Relaxed crystal structures

Ba3GeO5 (I4/mcm), relaxed in HSE06:
{"group": "I4/mcm", "cell": {"a": 7.321, "c": 11.625}, "sites": [["Ba", "4a", 0, 0, 0.25], ["Ba", "8h", 0.1833, 0.6833, 0], ["Ge", "4b", 0, 0.5, 0.25], ["O", "4c", 0, 0, 0], ["O", "16l", 0.1343, 0.6343, 0.3424]]}

Ba2SrSiO5 (I4/mcm), relaxed in HSE06:
{"group": "I4/mcm", "cell": {"a": 7.208, "c": 11.128}, "sites": [["Sr", "4a", 0, 0, 0.25], ["Ba", "8h", 0.1821, 0.6821, 0], ["Si", "4b", 0, 0.5, 0.25], ["O", "4c", 0, 0, 0], ["O", "16l", 0.1296, 0.6296, 0.3366]]}

KBa2O(AsO4) (I4/mcm), relaxed in HSE06:
{"group": "I4/mcm", "cell": {"a": 7.457, "c": 11.477}, "sites": [["K", "4a", 0, 0, 0.25], ["Ba", "8h", 0.1942, 0.6942, 0], ["As", "4b", 0, 0.5, 0.25], ["O", "4c", 0, 0, 0], ["O", "16l", 0.1254, 0.6254, 0.341]]}

Ba2AcAlO5 (I4/mcm), relaxed in HSE06:
{"group": "I4/mcm", "cell": {"a": 6.992, "c": 11.724}, "sites": [["Ac", "4a", 0, 0, 0.25], ["Ba", "8h", 0.172, 0.672, 0], ["Al", "4b", 0, 0.5, 0.25], ["O", "4c", 0, 0, 0], ["O", "16l", 0.1443, 0.6443, 0.338]]}

Ba2LaBO5 (I4/mcm), relaxed in HSE06:
{"group": "I4/mcm", "cell": {"a": 6.935, "c": 10.588}, "sites": [["La", "4a", 0, 0, 0.25], ["Ba", "8h", 0.1709, 0.6709, 0], ["B", "4b", 0, 0.5, 0.25], ["O", "4c", 0, 0, 0], ["O", "16l", 0.1272, 0.6272, 0.3289]]}

Ba3HfO5 (I4/mcm), relaxed in HSE06:
{"group": "I4/mcm", "cell": {"a": 7.363, "c": 12.418}, "sites": [["Ba", "4a", 0, 0, 0.25], ["Ba", "8h", 0.1859, 0.6859, 0], ["Hf", "4b", 0, 0.5, 0.25], ["O", "4c", 0, 0, 0], ["O", "16l", 0.1473, 0.6473, 0.3453]]}

Ba2LaAlO5 (I4/mcm), relaxed in HSE06:
{"group": "I4/mcm", "cell": {"a": 6.886, "c": 11.762}, "sites": [["La", "4a", 0, 0, 0.25], ["Ba", "8h", 0.1712, 0.6712, 0], ["Al", "4b", 0, 0.5, 0.25], ["O", "4c", 0, 0, 0], ["O", "16l", 0.1471, 0.6471, 0.3367]]}
